Relaxed structures from a DFT study of Sn(NMe2)4 adsorbed on bare TiN(100)

They can include metastable forms and reference structures, such as a clean host or a free molecule. Learned potentials proposed many of the starting structures, and made any amorphous part.

A slab (C8H24N56SnTi52), relaxed in r2SCAN+rVV10 with the first 52 atoms held:
141
Lattice="10.77 0 0 0 10.77 0 0 0 30" pbc="T T F"
N 0 0 5
Ti 2.071 0.414 5
N 4.142 0.828 5
Ti 6.213 1.243 5
N 8.285 1.657 5
Ti 10.356 2.071 5
N 1.657 2.485 5
Ti 3.728 2.9 5
N 5.799 3.314 5
Ti 7.87 3.728 5
N 9.941 4.142 5
Ti 1.243 4.557 5
N 3.314 4.971 5
Ti 5.385 5.385 5
N 7.456 5.799 5
Ti 9.527 6.213 5
N 0.828 6.628 5
Ti 2.9 7.042 5
N 4.971 7.456 5
Ti 7.042 7.87 5
N 9.113 8.285 5
Ti 0.414 8.699 5
N 2.485 9.113 5
Ti 4.557 9.527 5
N 6.628 9.941 5
Ti 8.699 10.356 5
Ti 0 0 7.112
N 2.071 0.414 7.112
Ti 4.142 0.828 7.112
N 6.213 1.243 7.112
Ti 8.285 1.657 7.112
N 10.356 2.071 7.112
Ti 1.657 2.485 7.112
N 3.728 2.9 7.112
Ti 5.799 3.314 7.112
N 7.87 3.728 7.112
Ti 9.941 4.142 7.112
N 1.243 4.557 7.112
Ti 3.314 4.971 7.112
N 5.385 5.385 7.112
Ti 7.456 5.799 7.112
N 9.527 6.213 7.112
Ti 0.828 6.628 7.112
N 2.9 7.042 7.112
Ti 4.971 7.456 7.112
N 7.042 7.87 7.112
Ti 9.113 8.285 7.112
N 0.414 8.699 7.112
Ti 2.485 9.113 7.112
N 4.557 9.527 7.112
Ti 6.628 9.941 7.112
N 8.699 10.356 7.112
N -0.001 -0.001 9.232
Ti 2.077 0.418 9.221
N 4.148 0.824 9.236
Ti 6.214 1.242 9.227
N 8.285 1.653 9.237
Ti 10.357 2.071 9.22
N 1.658 2.489 9.235
Ti 3.73 2.908 9.226
N 5.799 3.32 9.233
Ti 7.864 3.756 9.221
N 9.936 4.152 9.239
Ti 1.236 4.557 9.222
N 3.317 4.974 9.231
Ti 5.401 5.412 9.242
Ti 9.493 6.242 9.241
N 0.825 6.628 9.23
Ti 2.92 7.046 9.213
Ti 0.39 8.693 9.21
N 2.484 9.113 9.231
Ti 4.574 9.503 9.225
N 6.632 9.931 9.248
Ti 8.701 10.311 9.222
N 7.453 5.8 9.269
N 4.977 7.456 9.264
Ti 7.048 7.848 9.255
N 9.107 8.281 9.27
Ti 0.006 0.012 11.218
Ti 4.145 0.833 11.225
Ti 8.286 1.655 11.214
Ti 1.66 2.488 11.229
Ti 5.8 3.299 11.231
Ti 9.948 4.136 11.229
Ti 3.298 4.968 11.222
Ti 0.829 6.631 11.212
Ti 2.491 9.126 11.215
Ti 6.629 9.933 11.242
N 7.881 3.708 11.317
N 5.368 5.38 11.333
N 2.872 7.046 11.312
N 0.446 8.712 11.29
N 8.703 10.363 11.339
N 2.074 0.419 11.378
N 6.219 1.238 11.385
N 10.356 2.07 11.38
N 3.725 2.899 11.385
N 1.24 4.557 11.379
Ti 7.446 5.787 11.406
N 9.536 6.213 11.371
Ti 4.928 7.443 11.416
N 7.038 7.868 11.398
N 4.555 9.536 11.351
Ti 9.15 8.294 11.543
H 5.548 4.271 13.421
N 9.532 8.466 13.505
H 4.01 5.282 13.559
N 7.33 5.391 13.642
H 0.214 6.932 13.596
N 4.574 7.328 13.598
H 2.99 8.748 13.632
H 7.025 3.299 13.686
H 9.104 4.227 13.736
H 2.678 6.417 13.873
H 8.287 10.111 13.93
C 6.497 4.226 13.959
H 9.308 5.971 14.047
H 0.824 8.556 13.976
H 4.599 9.412 13.989
H 10.026 10.468 14.017
C 3.741 6.218 14.062
C 10.72 7.887 14.075
C 3.958 8.541 14.133
C 8.655 5.122 14.21
C 9.252 9.693 14.216
Sn 6.688 7.361 14.594
H 6.245 4.148 15.019
H 3.875 6.04 15.139
H 10.599 7.67 15.149
H 3.721 8.445 15.2
H 8.616 4.905 15.286
H 9.239 9.535 15.304
N 6.076 6.585 16.463
H 7.011 4.715 16.714
H 5.405 8.55 16.79
C 6.279 5.363 17.196
H 5.352 4.773 17.329
C 5.4 7.567 17.277
H 4.344 7.311 17.478
H 6.662 5.569 18.209
H 5.887 7.693 18.258

A slab (C8H24N56SnTi52), relaxed in r2SCAN+rVV10 with the first 52 atoms held:
141
Lattice="10.77 0 0 0 10.77 0 0 0 30" pbc="T T F"
N 0 0 5
Ti 2.071 0.414 5
N 4.142 0.828 5
Ti 6.213 1.243 5
N 8.285 1.657 5
Ti 10.356 2.071 5
N 1.657 2.485 5
Ti 3.728 2.9 5
N 5.799 3.314 5
Ti 7.87 3.728 5
N 9.941 4.142 5
Ti 1.243 4.557 5
N 3.314 4.971 5
Ti 5.385 5.385 5
N 7.456 5.799 5
Ti 9.527 6.213 5
N 0.828 6.628 5
Ti 2.9 7.042 5
N 4.971 7.456 5
Ti 7.042 7.87 5
N 9.113 8.285 5
Ti 0.414 8.699 5
N 2.485 9.113 5
Ti 4.557 9.527 5
N 6.628 9.941 5
Ti 8.699 10.356 5
Ti 0 0 7.112
N 2.071 0.414 7.112
Ti 4.142 0.828 7.112
N 6.213 1.243 7.112
Ti 8.285 1.657 7.112
N 10.356 2.071 7.112
Ti 1.657 2.485 7.112
N 3.728 2.9 7.112
Ti 5.799 3.314 7.112
N 7.87 3.728 7.112
Ti 9.941 4.142 7.112
N 1.243 4.557 7.112
Ti 3.314 4.971 7.112
N 5.385 5.385 7.112
Ti 7.456 5.799 7.112
N 9.527 6.213 7.112
Ti 0.828 6.628 7.112
N 2.9 7.042 7.112
Ti 4.971 7.456 7.112
N 7.042 7.87 7.112
Ti 9.113 8.285 7.112
N 0.414 8.699 7.112
Ti 2.485 9.113 7.112
N 4.557 9.527 7.112
Ti 6.628 9.941 7.112
N 8.699 10.356 7.112
Ti 2.043 0.409 9.228
N 4.14 0.831 9.235
Ti 6.22 1.28 9.226
N 8.283 1.658 9.224
Ti 10.333 2.069 9.239
N 1.657 2.485 9.236
Ti 3.757 2.905 9.208
Ti 7.87 3.717 9.242
Ti 1.225 4.551 9.225
N 3.312 4.969 9.235
Ti 5.398 5.353 9.226
N 7.462 5.795 9.241
Ti 9.534 6.191 9.232
N 0.828 6.63 9.239
Ti 2.902 7.043 9.222
N 4.975 7.45 9.237
Ti 7.046 7.867 9.222
N 9.115 8.283 9.239
Ti 0.412 8.716 9.231
N 2.484 9.114 9.238
Ti 4.552 9.532 9.218
N 6.631 9.948 9.241
Ti 8.719 10.374 9.235
N 10.767 0.005 9.256
N 5.803 3.315 9.26
N 9.938 4.136 9.26
Ti 4.145 0.83 11.223
Ti 1.663 2.486 11.211
Ti 3.31 4.975 11.223
Ti 7.467 5.798 11.232
Ti 0.83 6.625 11.229
Ti 4.973 7.464 11.222
Ti 9.114 8.29 11.229
Ti 2.492 9.113 11.23
Ti 6.622 9.926 11.221
N 6.202 1.239 11.347
Ti 8.242 1.645 11.271
N 10.372 2.073 11.328
N 3.707 2.898 11.318
N 7.867 3.737 11.335
N 8.691 10.342 11.349
Ti 0.009 0.004 11.394
N 2.083 0.417 11.351
Ti 9.964 4.144 11.395
N 1.255 4.559 11.352
N 5.388 5.392 11.354
N 9.534 6.219 11.38
N 2.905 7.043 11.38
N 7.042 7.87 11.383
N 0.422 8.696 11.377
N 4.557 9.527 11.383
Ti 5.785 3.321 11.533
N 5.498 3.276 13.513
N 10.703 0.219 13.635
N 9.948 3.93 13.638
H 5.706 1.209 13.807
H 4.011 1.782 13.794
H 9.118 9.607 13.845
H 1.663 1.401 13.938
Sn 9.139 1.829 13.935
H 1.259 3.654 13.937
H 3.756 4.443 13.915
H 7.906 4.444 13.87
H 5.296 5.334 13.889
H 0.728 5.33 14.015
C 5.055 2.035 14.099
H 9.05 5.808 14.054
H 10.741 8.92 14.097
H 1.937 10.439 14.09
C 4.845 4.382 14.169
C 1.212 0.472 14.296
C 0.443 4.297 14.274
C 8.886 4.741 14.26
C 10.11 9.802 14.269
H 5.038 2.085 15.197
H 4.886 4.285 15.264
H 1.094 0.538 15.386
H 0.382 4.242 15.367
H 8.866 4.609 15.351
H 9.99 9.944 15.351
H 7.127 1.212 15.974
N 9.158 1.737 16.005
H 0.363 2.325 16.42
C 7.868 1.645 16.651
C 10.155 2.273 16.899
H 7.478 2.623 16.986
H 9.909 3.287 17.266
H 7.92 0.998 17.54
H 10.259 1.635 17.791

A slab (C8H24N56SnTi52), relaxed in r2SCAN+rVV10 with the first 52 atoms held:
141
Lattice="10.77 0 0 0 10.77 0 0 0 30" pbc="T T F"
N 0 0 5
Ti 2.071 0.414 5
N 4.142 0.828 5
Ti 6.213 1.243 5
N 8.285 1.657 5
Ti 10.356 2.071 5
N 1.657 2.485 5
Ti 3.728 2.9 5
N 5.799 3.314 5
Ti 7.87 3.728 5
N 9.941 4.142 5
Ti 1.243 4.557 5
N 3.314 4.971 5
Ti 5.385 5.385 5
N 7.456 5.799 5
Ti 9.527 6.213 5
N 0.828 6.628 5
Ti 2.9 7.042 5
N 4.971 7.456 5
Ti 7.042 7.87 5
N 9.113 8.285 5
Ti 0.414 8.699 5
N 2.485 9.113 5
Ti 4.557 9.527 5
N 6.628 9.941 5
Ti 8.699 10.356 5
Ti 0 0 7.112
N 2.071 0.414 7.112
Ti 4.142 0.828 7.112
N 6.213 1.243 7.112
Ti 8.285 1.657 7.112
N 10.356 2.071 7.112
Ti 1.657 2.485 7.112
N 3.728 2.9 7.112
Ti 5.799 3.314 7.112
N 7.87 3.728 7.112
Ti 9.941 4.142 7.112
N 1.243 4.557 7.112
Ti 3.314 4.971 7.112
N 5.385 5.385 7.112
Ti 7.456 5.799 7.112
N 9.527 6.213 7.112
Ti 0.828 6.628 7.112
N 2.9 7.042 7.112
Ti 4.971 7.456 7.112
N 7.042 7.87 7.112
Ti 9.113 8.285 7.112
N 0.414 8.699 7.112
Ti 2.485 9.113 7.112
N 4.557 9.527 7.112
Ti 6.628 9.941 7.112
N 8.699 10.356 7.112
Ti 2.071 0.414 9.221
N 4.143 0.832 9.238
Ti 6.212 1.245 9.228
N 8.279 1.661 9.237
Ti 10.35 2.066 9.221
N 1.658 2.486 9.232
Ti 3.727 2.943 9.223
Ti 7.852 3.751 9.227
N 9.942 4.142 9.231
Ti 1.267 4.561 9.209
Ti 9.508 6.21 9.213
N 0.833 6.628 9.229
Ti 2.934 7.014 9.239
Ti 7.026 7.844 9.241
N 9.11 8.281 9.229
Ti 0.421 8.699 9.223
N 2.491 9.103 9.239
Ti 4.563 9.5 9.221
N 6.627 9.937 9.236
Ti 8.698 10.348 9.226
N 0 10.767 9.235
N 5.795 3.325 9.25
N 3.319 4.974 9.269
Ti 5.378 5.406 9.253
N 7.45 5.799 9.262
N 4.974 7.455 9.266
Ti 4.142 0.83 11.216
Ti 8.281 1.653 11.226
Ti 1.652 2.471 11.219
Ti 5.797 3.326 11.249
Ti 9.937 4.129 11.214
Ti 0.826 6.624 11.21
Ti 9.129 8.288 11.221
Ti 2.481 9.119 11.231
Ti 6.626 9.954 11.232
Ti 10.768 10.767 11.229
N 3.725 2.893 11.34
N 1.21 4.542 11.289
N 9.553 6.209 11.313
N 7.057 7.877 11.332
N 4.549 9.547 11.322
N 2.072 0.415 11.38
N 6.209 1.246 11.386
N 10.353 2.065 11.378
N 7.873 3.72 11.357
N 5.385 5.39 11.387
Ti 7.503 5.811 11.398
N 2.89 7.04 11.366
Ti 4.983 7.465 11.411
N 0.418 8.698 11.379
N 8.701 10.356 11.384
Ti 3.272 4.961 11.538
N 2.88 4.786 13.508
H 8.412 7.997 13.469
H 6.859 8.949 13.501
H 9.485 4.58 13.637
N 7.864 5.955 13.63
H 1.425 6.32 13.588
N 5.075 7.803 13.612
H 3.293 8.952 13.681
H 9.757 6.888 13.823
H 5.379 9.884 13.83
H 4.092 3.116 13.932
H 0.814 4.691 13.947
H 2.345 2.784 13.98
H 7.897 3.871 14.001
C 8.698 7.095 14.021
C 5.905 8.939 14.032
C 1.683 5.362 14.064
H 3.102 7.218 14.059
C 3.128 3.544 14.205
C 8.52 4.754 14.151
C 3.753 8.074 14.18
Sn 5.771 5.793 14.507
H 1.786 5.571 15.141
H 8.598 7.355 15.08
H 6.127 8.892 15.106
H 8.762 4.836 15.219
H 3.816 8.341 15.242
H 3.119 3.684 15.296
N 6.112 6.72 16.416
H 4.006 6.753 16.619
H 8.182 6.4 16.696
C 7.239 6.331 17.238
C 4.908 6.614 17.223
H 7.161 5.301 17.636
H 4.807 5.636 17.729
H 4.891 7.381 18.013
H 7.325 6.992 18.114

A slab (C8H24N56SnTi52), relaxed in r2SCAN+rVV10 with the first 52 atoms held:
141
Lattice="10.77 0 0 0 10.77 0 0 0 30" pbc="T T F"
N 0 0 5
Ti 2.071 0.414 5
N 4.142 0.828 5
Ti 6.213 1.243 5
N 8.285 1.657 5
Ti 10.356 2.071 5
N 1.657 2.485 5
Ti 3.728 2.9 5
N 5.799 3.314 5
Ti 7.87 3.728 5
N 9.941 4.142 5
Ti 1.243 4.557 5
N 3.314 4.971 5
Ti 5.385 5.385 5
N 7.456 5.799 5
Ti 9.527 6.213 5
N 0.828 6.628 5
Ti 2.9 7.042 5
N 4.971 7.456 5
Ti 7.042 7.87 5
N 9.113 8.285 5
Ti 0.414 8.699 5
N 2.485 9.113 5
Ti 4.557 9.527 5
N 6.628 9.941 5
Ti 8.699 10.356 5
Ti 0 0 7.112
N 2.071 0.414 7.112
Ti 4.142 0.828 7.112
N 6.213 1.243 7.112
Ti 8.285 1.657 7.112
N 10.356 2.071 7.112
Ti 1.657 2.485 7.112
N 3.728 2.9 7.112
Ti 5.799 3.314 7.112
N 7.87 3.728 7.112
Ti 9.941 4.142 7.112
N 1.243 4.557 7.112
Ti 3.314 4.971 7.112
N 5.385 5.385 7.112
Ti 7.456 5.799 7.112
N 9.527 6.213 7.112
Ti 0.828 6.628 7.112
N 2.9 7.042 7.112
Ti 4.971 7.456 7.112
N 7.042 7.87 7.112
Ti 9.113 8.285 7.112
N 0.414 8.699 7.112
Ti 2.485 9.113 7.112
N 4.557 9.527 7.112
Ti 6.628 9.941 7.112
N 8.699 10.356 7.112
Ti 2.055 0.378 9.246
N 4.138 0.826 9.233
Ti 6.224 1.243 9.226
N 8.291 1.65 9.231
Ti 10.361 2.045 9.222
N 1.658 2.478 9.242
Ti 3.729 2.891 9.223
N 5.8 3.311 9.235
Ti 7.871 3.728 9.223
N 9.944 4.144 9.235
Ti 1.244 4.561 9.226
N 3.31 4.977 9.238
Ti 5.383 5.379 9.221
N 7.457 5.799 9.23
Ti 9.525 6.246 9.228
N 0.824 6.638 9.249
Ti 2.88 7.076 9.224
N 4.971 7.456 9.229
Ti 7.06 7.872 9.212
Ti 4.525 9.526 9.206
N 6.629 9.941 9.229
Ti 8.733 10.337 9.233
N 9.118 8.287 9.262
Ti 0.414 8.72 9.254
N 2.478 9.113 9.271
N 0.002 10.768 9.268
Ti 4.156 0.833 11.225
Ti 8.28 1.667 11.229
Ti 1.659 2.496 11.231
Ti 5.797 3.312 11.229
Ti 9.947 4.147 11.215
Ti 3.313 4.964 11.225
Ti 7.456 5.787 11.225
Ti 0.827 6.639 11.244
Ti 4.972 7.443 11.207
Ti 6.625 9.94 11.208
N 10.358 2.093 11.32
N 9.526 6.207 11.349
N 2.904 7.036 11.348
N 7.016 7.855 11.31
N 4.591 9.529 11.285
N 8.684 10.351 11.33
Ti 10.755 0.004 11.407
N 2.08 0.422 11.37
N 6.215 1.241 11.382
N 3.731 2.902 11.383
N 7.874 3.729 11.382
N 1.243 4.561 11.386
N 5.381 5.38 11.376
Ti 9.066 8.274 11.412
N 0.412 8.7 11.396
Ti 2.526 9.128 11.543
H 8.41 0.655 13.413
N 2.968 9.177 13.503
N 10.486 0.301 13.644
H 3.645 0.41 13.564
H 7.731 6.322 13.646
N 8.701 8.215 13.594
H 7.406 9.895 13.569
H 9.401 2.115 13.699
H 0.904 2.058 13.752
H 9.486 6.277 13.949
H 6.608 8.339 13.88
H 4.897 9.965 13.905
C 9.267 1.054 13.961
H 2.51 7.176 13.967
H 4.246 7.55 13.997
C 3.828 10.203 14.038
H 1.758 0.525 14.072
C 8.58 6.858 14.123
C 7.517 8.927 14.068
C 0.829 1.059 14.225
C 3.232 7.951 14.221
Sn 10.677 8.991 14.568
H 8.998 1.018 15.02
H 7.575 9.134 15.147
H 3.663 10.355 15.116
H 8.356 6.857 15.198
H 0.698 1.242 15.3
H 3.193 8.104 15.309
N 9.839 9.443 16.454
H 9.915 0.761 16.71
H 10.022 7.373 16.767
C 9.519 10.637 17.191
H 8.432 0.019 17.328
C 9.627 8.267 17.265
H 8.56 8.075 17.478
H 10.136 8.343 18.24
H 9.957 10.606 18.202

A slab (C8H24N56SnTi52), relaxed in r2SCAN+rVV10 with the first 52 atoms held:
141
Lattice="10.77 0 0 0 10.77 0 0 0 30" pbc="T T F"
N 0 0 5
Ti 2.071 0.414 5
N 4.142 0.828 5
Ti 6.213 1.243 5
N 8.285 1.657 5
Ti 10.356 2.071 5
N 1.657 2.485 5
Ti 3.728 2.9 5
N 5.799 3.314 5
Ti 7.87 3.728 5
N 9.941 4.142 5
Ti 1.243 4.557 5
N 3.314 4.971 5
Ti 5.385 5.385 5
N 7.456 5.799 5
Ti 9.527 6.213 5
N 0.828 6.628 5
Ti 2.9 7.042 5
N 4.971 7.456 5
Ti 7.042 7.87 5
N 9.113 8.285 5
Ti 0.414 8.699 5
N 2.485 9.113 5
Ti 4.557 9.527 5
N 6.628 9.941 5
Ti 8.699 10.356 5
Ti 0 0 7.112
N 2.071 0.414 7.112
Ti 4.142 0.828 7.112
N 6.213 1.243 7.112
Ti 8.285 1.657 7.112
N 10.356 2.071 7.112
Ti 1.657 2.485 7.112
N 3.728 2.9 7.112
Ti 5.799 3.314 7.112
N 7.87 3.728 7.112
Ti 9.941 4.142 7.112
N 1.243 4.557 7.112
Ti 3.314 4.971 7.112
N 5.385 5.385 7.112
Ti 7.456 5.799 7.112
N 9.527 6.213 7.112
Ti 0.828 6.628 7.112
N 2.9 7.042 7.112
Ti 4.971 7.456 7.112
N 7.042 7.87 7.112
Ti 9.113 8.285 7.112
N 0.414 8.699 7.112
Ti 2.485 9.113 7.112
N 4.557 9.527 7.112
Ti 6.628 9.941 7.112
N 8.699 10.356 7.112
N 0.001 0 9.233
Ti 2.071 0.425 9.219
N 4.141 0.833 9.242
Ti 6.209 1.248 9.22
N 8.285 1.657 9.235
Ti 10.362 2.073 9.221
N 1.66 2.489 9.235
N 5.794 3.314 9.236
Ti 7.861 3.727 9.22
N 9.944 4.143 9.236
Ti 1.264 4.554 9.239
Ti 5.367 5.376 9.24
N 7.453 5.797 9.235
Ti 9.532 6.214 9.218
N 0.831 6.625 9.233
Ti 2.903 7.023 9.225
N 4.971 7.453 9.233
Ti 7.042 7.868 9.218
N 9.113 8.283 9.236
Ti 0.415 8.698 9.219
N 2.486 9.112 9.235
Ti 4.558 9.525 9.22
N 6.627 9.942 9.238
Ti 8.697 10.354 9.218
Ti 3.725 2.918 9.254
N 3.314 4.97 9.265
Ti 4.144 0.823 11.23
Ti 8.29 1.654 11.22
Ti 1.655 2.479 11.244
Ti 5.803 3.308 11.245
Ti 9.934 4.143 11.218
Ti 7.465 5.804 11.218
Ti 0.818 6.631 11.224
Ti 4.978 7.465 11.224
Ti 9.111 8.284 11.227
Ti 2.484 9.118 11.216
Ti 6.629 9.94 11.227
Ti 10.768 10.763 11.22
N 2.896 7.059 11.344
N 2.07 0.406 11.369
N 6.218 1.233 11.371
N 10.35 2.067 11.371
N 3.73 2.893 11.426
N 7.876 3.726 11.371
N 1.23 4.559 11.379
Ti 3.311 4.986 11.352
N 5.396 5.394 11.378
N 9.525 6.213 11.386
N 7.045 7.872 11.385
N 0.413 8.7 11.386
N 4.556 9.528 11.389
N 8.7 10.354 11.382
H 1.554 1.458 13.545
H 1.086 3.195 13.505
H 6.055 4.19 13.495
H 6.305 2.409 13.569
H 1.746 6.915 13.626
H 4.011 7.37 13.625
N 3.223 5.426 13.841
H 1.104 5.284 13.953
H 5.233 6.114 13.95
C 1.166 2.305 14.14
C 6.333 3.352 14.146
C 1.901 5.987 14.196
C 4.227 6.455 14.195
H 0.138 2.04 14.427
H 7.384 3.517 14.424
Sn 3.538 3.873 15.245
N 1.962 2.595 15.307
N 5.493 3.333 15.317
H 1.833 6.256 15.261
H 4.188 6.729 15.259
H 2.592 0.586 15.706
H 5.734 1.255 15.78
C 2.098 1.446 16.185
C 5.835 2.256 16.229
H 1.103 1.113 16.509
H 6.88 2.366 16.55
H 2.662 1.716 17.081
H 5.209 2.301 17.123
N 3.378 4.612 17.121
H 1.319 4.261 17.242
H 5.4 5.135 17.246
C 2.104 4.798 17.776
C 4.463 5.304 17.779
H 1.815 5.86 17.839
H 4.29 6.391 17.84
H 2.135 4.415 18.807
H 4.59 4.942 18.81

A slab (C8H24N56SnTi52), relaxed in r2SCAN+rVV10 with the first 52 atoms held:
141
Lattice="10.77 0 0 0 10.77 0 0 0 30" pbc="T T F"
N 0 0 5
Ti 2.071 0.414 5
N 4.142 0.828 5
Ti 6.213 1.243 5
N 8.285 1.657 5
Ti 10.356 2.071 5
N 1.657 2.485 5
Ti 3.728 2.9 5
N 5.799 3.314 5
Ti 7.87 3.728 5
N 9.941 4.142 5
Ti 1.243 4.557 5
N 3.314 4.971 5
Ti 5.385 5.385 5
N 7.456 5.799 5
Ti 9.527 6.213 5
N 0.828 6.628 5
Ti 2.9 7.042 5
N 4.971 7.456 5
Ti 7.042 7.87 5
N 9.113 8.285 5
Ti 0.414 8.699 5
N 2.485 9.113 5
Ti 4.557 9.527 5
N 6.628 9.941 5
Ti 8.699 10.356 5
Ti 0 0 7.112
N 2.071 0.414 7.112
Ti 4.142 0.828 7.112
N 6.213 1.243 7.112
Ti 8.285 1.657 7.112
N 10.356 2.071 7.112
Ti 1.657 2.485 7.112
N 3.728 2.9 7.112
Ti 5.799 3.314 7.112
N 7.87 3.728 7.112
Ti 9.941 4.142 7.112
N 1.243 4.557 7.112
Ti 3.314 4.971 7.112
N 5.385 5.385 7.112
Ti 7.456 5.799 7.112
N 9.527 6.213 7.112
Ti 0.828 6.628 7.112
N 2.9 7.042 7.112
Ti 4.971 7.456 7.112
N 7.042 7.87 7.112
Ti 9.113 8.285 7.112
N 0.414 8.699 7.112
Ti 2.485 9.113 7.112
N 4.557 9.527 7.112
Ti 6.628 9.941 7.112
N 8.699 10.356 7.112
Ti 2.075 0.377 9.229
N 4.139 0.827 9.236
Ti 6.212 1.242 9.223
N 8.288 1.652 9.239
Ti 10.352 2.092 9.229
N 1.652 2.481 9.24
Ti 3.721 2.891 9.219
N 5.801 3.315 9.235
Ti 7.893 3.735 9.226
Ti 1.215 4.569 9.235
N 3.306 4.976 9.24
Ti 5.381 5.385 9.217
N 7.459 5.802 9.234
Ti 9.54 6.218 9.245
N 0.828 6.628 9.224
Ti 2.881 7.075 9.227
N 4.972 7.457 9.235
Ti 7.063 7.875 9.226
Ti 0.419 8.682 9.239
Ti 4.533 9.525 9.215
N 6.626 9.94 9.24
Ti 8.71 10.335 9.227
N 0.001 10.769 9.242
N 9.94 4.148 9.257
N 9.121 8.281 9.261
N 2.482 9.112 9.26
Ti 4.147 0.835 11.23
Ti 8.281 1.654 11.227
Ti 1.648 2.495 11.225
Ti 5.793 3.315 11.222
Ti 3.327 4.959 11.221
Ti 7.437 5.799 11.217
Ti 4.965 7.457 11.223
Ti 6.637 9.942 11.225
Ti 10.763 10.763 11.229
N 9.507 6.208 11.328
Ti 0.874 6.63 11.272
N 2.913 7.043 11.347
N 0.415 8.706 11.334
N 4.58 9.537 11.32
N 2.067 0.417 11.354
N 6.211 1.245 11.378
N 10.352 2.067 11.377
N 3.724 2.897 11.383
N 7.853 3.724 11.35
Ti 9.924 4.139 11.394
N 1.253 4.548 11.351
N 5.382 5.382 11.385
N 7.032 7.869 11.351
Ti 9.099 8.283 11.394
N 8.693 10.36 11.38
Ti 2.492 9.124 11.537
N 2.764 9.19 13.515
N 9.886 4.374 13.633
N 9.202 8.104 13.64
H 3.401 7.21 13.798
H 4.721 8.421 13.832
H 2.123 0.387 13.89
H 1.097 3.677 13.863
H 7.834 4.824 13.909
Sn 10.734 6.455 13.933
H 7.354 7.105 13.941
H 0.146 9.33 13.862
H 3.887 0.173 13.974
H 7.258 8.861 14.02
H 9.353 10.184 14.037
H 10.612 2.44 14.112
H 8.234 3.117 14.092
C 3.658 8.225 14.109
C 2.904 10.457 14.19
C 0.1 3.494 14.28
C 8.599 4.138 14.285
C 7.89 7.996 14.278
C 9.895 9.252 14.251
H 3.625 8.262 15.207
H 9.961 9.146 15.344
H 2.864 10.34 15.283
H 0.15 3.677 15.362
H 8.674 4.261 15.373
H 7.968 7.969 15.37
N 10.747 6.354 16.002
H 2.064 6.569 15.974
H 8.693 6.201 16.413
C 1.219 6.703 16.654
C 9.625 6.493 16.896
H 1.244 7.749 17.011
H 9.497 7.523 17.276
H 1.396 6.061 17.531
H 9.752 5.848 17.781

A slab (C8H24N56SnTi52), relaxed in rev-vdW-DF2 with the first 52 atoms held:
141
Lattice="10.7851 0 0 0 10.7851 0 0 0 30.042" pbc="T T F"
N 0 0 5.007
Ti 2.074 0.415 5.007
N 4.148 0.829 5.007
Ti 6.222 1.245 5.007
N 8.297 1.659 5.007
Ti 10.37 2.074 5.007
N 1.659 2.489 5.007
Ti 3.733 2.904 5.007
N 5.807 3.319 5.007
Ti 7.881 3.733 5.007
N 9.955 4.148 5.007
Ti 1.245 4.563 5.007
N 3.319 4.978 5.007
Ti 5.393 5.393 5.007
N 7.466 5.807 5.007
Ti 9.54 6.222 5.007
N 0.829 6.637 5.007
Ti 2.904 7.052 5.007
N 4.978 7.466 5.007
Ti 7.052 7.881 5.007
N 9.126 8.297 5.007
Ti 0.415 8.711 5.007
N 2.489 9.126 5.007
Ti 4.563 9.54 5.007
N 6.637 9.955 5.007
Ti 8.711 10.37 5.007
Ti 0 0 7.122
N 2.074 0.415 7.122
Ti 4.148 0.829 7.122
N 6.222 1.245 7.122
Ti 8.297 1.659 7.122
N 10.37 2.074 7.122
Ti 1.659 2.489 7.122
N 3.733 2.904 7.122
Ti 5.807 3.319 7.122
N 7.881 3.733 7.122
Ti 9.955 4.148 7.122
N 1.245 4.563 7.122
Ti 3.319 4.978 7.122
N 5.393 5.393 7.122
Ti 7.466 5.807 7.122
N 9.54 6.222 7.122
Ti 0.829 6.637 7.122
N 2.904 7.052 7.122
Ti 4.978 7.466 7.122
N 7.052 7.881 7.122
Ti 9.126 8.297 7.122
N 0.415 8.711 7.122
Ti 2.489 9.126 7.122
N 4.563 9.54 7.122
Ti 6.637 9.955 7.122
N 8.711 10.37 7.122
N 0.001 0 9.247
Ti 2.074 0.424 9.229
Ti 6.218 1.248 9.229
N 8.296 1.659 9.247
Ti 10.376 2.075 9.229
N 1.662 2.492 9.248
N 5.803 3.319 9.249
Ti 7.873 3.732 9.228
N 9.958 4.149 9.249
Ti 1.265 4.561 9.248
Ti 5.375 5.384 9.249
N 7.463 5.806 9.248
Ti 9.545 6.223 9.227
N 0.832 6.634 9.246
Ti 2.907 7.032 9.237
N 4.978 7.464 9.246
Ti 7.051 7.879 9.228
N 9.126 8.295 9.25
Ti 0.415 8.71 9.228
N 2.49 9.124 9.249
Ti 4.564 9.538 9.229
Ti 8.71 10.368 9.227
N 4.146 0.834 9.255
Ti 3.73 2.922 9.26
N 3.319 4.977 9.278
N 6.636 9.956 9.252
Ti 4.149 0.824 11.244
Ti 8.301 1.656 11.234
Ti 9.948 4.149 11.232
Ti 7.474 5.811 11.234
Ti 0.82 6.641 11.238
Ti 4.984 7.475 11.238
Ti 9.124 8.295 11.243
Ti 2.488 9.13 11.232
Ti 6.638 9.954 11.243
Ti 10.783 10.778 11.235
Ti 1.657 2.482 11.255
Ti 5.812 3.312 11.255
N 2.073 0.408 11.386
N 6.227 1.236 11.386
N 10.365 2.07 11.385
N 3.736 2.897 11.438
N 7.886 3.731 11.386
N 1.232 4.564 11.396
Ti 3.316 4.99 11.368
N 5.404 5.399 11.396
N 9.539 6.222 11.399
N 2.9 7.067 11.363
N 7.055 7.882 11.399
N 0.414 8.712 11.399
N 4.563 9.541 11.403
N 8.712 10.369 11.396
H 1.54 1.436 13.611
H 6.325 2.381 13.614
H 1.052 3.179 13.582
H 6.108 4.178 13.583
H 1.748 6.917 13.655
H 4.028 7.372 13.655
N 3.232 5.422 13.874
H 1.102 5.276 13.991
H 5.255 6.104 13.988
C 1.141 2.28 14.217
C 6.368 3.314 14.22
C 1.906 5.985 14.233
C 4.241 6.45 14.231
H 0.108 2 14.505
H 7.429 3.453 14.51
Sn 3.548 3.837 15.297
H 1.837 6.261 15.303
H 4.2 6.731 15.302
N 1.932 2.569 15.394
N 5.525 3.281 15.395
H 2.577 0.546 15.77
H 5.701 1.165 15.775
C 2.08 1.409 16.262
C 5.83 2.153 16.265
H 1.079 1.067 16.587
H 6.886 2.22 16.591
H 2.65 1.674 17.165
H 5.201 2.183 17.167
N 3.399 4.59 17.189
H 1.324 4.274 17.302
H 5.438 5.09 17.3
C 2.118 4.827 17.823
C 4.493 5.298 17.821
H 1.842 5.904 17.837
H 4.337 6.4 17.836
H 2.136 4.488 18.878
H 4.608 4.979 18.877
